Relaxed surfaces of Ru4AlSi3 (I4/mmm)

Miller indices refer to the conventional cell with roughly a = 4.2 Å, c = 11.8 Å. A slab's termination, or an adsorbate's site, needn't be the most stable one. Unless it was free, the lattice is the bulk crystal's, which may come from another functional.

A (001) slab (2 Al, 8 Ru and 6 Si atoms), relaxed in r2SCAN:
16
Lattice="4.1273 0 0 0 4.1273 0 0 0 26.0642" pbc="T T F"
Si 0 0 7.516
Ru 2.064 0 8.662
Ru 0 2.064 8.662
Si 2.064 2.064 9.933
Al 0 0 10.17
Ru 2.064 0 11.624
Ru 0 2.064 11.624
Si 0 0 13.035
Si 2.064 2.064 13.029
Ru 2.064 0 14.44
Ru 0 2.064 14.44
Al 2.064 2.064 15.894
Si 0 0 16.131
Ru 2.064 0 17.402
Ru 0 2.064 17.402
Si 2.064 2.064 18.549

A (001) slab with CO added as an adsorbate (8 Al, 1 C, 1 O, 32 Ru and 24 Si atoms), relaxed in r2SCAN with the first 36 atoms held:
66
Lattice="8.2547 0 0 0 8.2547 0 0 0 26.0642" pbc="T T F"
Si 0 0 6.266
Si 4.127 0 6.266
Si 0 4.127 6.266
Si 4.127 4.127 6.266
Ru 2.064 0 7.412
Ru 6.191 0 7.412
Ru 0 2.064 7.412
Ru 4.127 2.064 7.412
Ru 2.064 4.127 7.412
Ru 6.191 4.127 7.412
Ru 0 6.191 7.412
Ru 4.127 6.191 7.412
Si 2.064 2.064 8.683
Si 6.191 2.064 8.683
Si 2.064 6.191 8.683
Si 6.191 6.191 8.683
Al 0 0 8.92
Al 4.127 0 8.92
Al 0 4.127 8.92
Al 4.127 4.127 8.92
Ru 2.064 0 10.374
Ru 6.191 0 10.374
Ru 0 2.064 10.374
Ru 4.127 2.064 10.374
Ru 2.064 4.127 10.374
Ru 6.191 4.127 10.374
Ru 0 6.191 10.374
Ru 4.127 6.191 10.374
Si 0 0 11.785
Si 4.127 0 11.785
Si 2.064 2.064 11.779
Si 6.191 2.064 11.779
Si 0 4.127 11.785
Si 4.127 4.127 11.785
Si 2.064 6.191 11.779
Si 6.191 6.191 11.779
Ru 1.926 0 13.244
Ru 6.324 0 13.206
Ru 4.121 1.925 13.208
Ru 0 2.194 13.203
Ru 2.197 4.127 13.19
Ru 6.06 4.127 13.203
Ru 0 6.061 13.203
Ru 4.121 6.33 13.208
Al 6.185 2.064 14.649
Al 6.185 6.191 14.649
Al 2.061 2.023 14.664
Al 2.061 6.232 14.664
Si 0.008 0 14.914
Si 4.113 0 14.916
Si 4.141 4.127 14.866
Si 8.226 4.127 14.869
Ru 2.045 4.127 16.063
Ru 6.186 0 16.156
Ru 4.121 2.084 16.166
Ru 8.252 2.055 16.169
Ru 6.193 4.127 16.159
Ru 4.121 6.171 16.166
Ru 8.252 6.2 16.169
Ru 2.122 0 16.417
Si 6.185 2.066 17.304
Si 2.035 2.234 17.327
Si 2.035 6.021 17.327
Si 6.185 6.189 17.304
C 2.637 0 18.226
O 2.98 0 19.332
